Relaxed structures: Hf2CN4

In Hf2CN4, every C atom was replaced by Si or Ge. Each began in the structure of Hf2CN4, and the atoms and the lattice relaxed within its symmetry.

Hf2CN4 (P-3m1), relaxed in TPSS (VASP):
{"group": "P-3m1", "cell": {"a": 3.521, "c": 8.048}, "sites": [["C", "1a", 0, 0, 0], ["Hf", "2d", "1/3", "2/3", 0.3358], ["N", "2c", 0, 0, 0.1532], ["N", "2d", "1/3", "2/3", 0.6059]]}

Hf2SiN4 (P-3m1), unstable to distortion according to a learned potential, relaxed in PBEsol (our DFT code):
{"group": "P-3m1", "cell": {"a": 3.499, "c": 8.683}, "sites": [["Hf", "2d", "1/3", "2/3", 0.3466], ["N", "2c", 0, 0, 0.1854], ["N", "2d", "1/3", "2/3", 0.5969], ["Si", "1a", 0, 0, 0]]}

Hf2SiN4 (P-3m1), unstable to distortion according to a learned potential, relaxed in TPSS (VASP):
{"group": "P-3m1", "cell": {"a": 3.519, "c": 8.736}, "sites": [["Hf", "2d", "1/3", "2/3", 0.3467], ["N", "2c", 0, 0, 0.1844], ["N", "2d", "1/3", "2/3", 0.5973], ["Si", "1a", 0, 0, 0]]}

Hf2GeN4 (P-3m1), unstable to distortion according to a learned potential, relaxed in PBEsol (our DFT code):
{"group": "P-3m1", "cell": {"a": 3.514, "c": 8.817}, "sites": [["Ge", "1a", 0, 0, 0], ["Hf", "2d", "1/3", "2/3", 0.3496], ["N", "2c", 0, 0, 0.1931], ["N", "2d", "1/3", "2/3", 0.5953]]}

Hf2GeN4 (P-3m1), unstable to distortion according to a learned potential, relaxed in TPSS (VASP):
{"group": "P-3m1", "cell": {"a": 3.533, "c": 8.914}, "sites": [["Ge", "1a", 0, 0, 0], ["Hf", "2d", "1/3", "2/3", 0.35], ["N", "2c", 0, 0, 0.1948], ["N", "2d", "1/3", "2/3", 0.595]]}

Hf2SiN4 (P-3m1), held on the lattice of Hf2CN4, relaxed in r2SCAN (our DFT code):
{"group": "P-3m1", "cell": {"a": 3.515, "c": 8.04}, "sites": [["Hf", "2d", "1/3", "2/3", 0.3451], ["N", "2c", 0, 0, 0.1945], ["N", "2d", "1/3", "2/3", 0.6013], ["Si", "1a", 0, 0, 0]]}

Hf2SiN4 (P-3m1), held on the lattice of Hf2CN4, relaxed in PBEsol (our DFT code):
{"group": "P-3m1", "cell": {"a": 3.503, "c": 7.996}, "sites": [["Hf", "2d", "1/3", "2/3", 0.3443], ["N", "2c", 0, 0, 0.1972], ["N", "2d", "1/3", "2/3", 0.6013], ["Si", "1a", 0, 0, 0]]}

Hf2SiN4 (P-3m1), held on the lattice of Hf2CN4, relaxed in TPSS (VASP):
{"group": "P-3m1", "cell": {"a": 3.521, "c": 8.048}, "sites": [["Hf", "2d", "1/3", "2/3", 0.3445], ["N", "2c", 0, 0, 0.196], ["N", "2d", "1/3", "2/3", 0.6016], ["Si", "1a", 0, 0, 0]]}
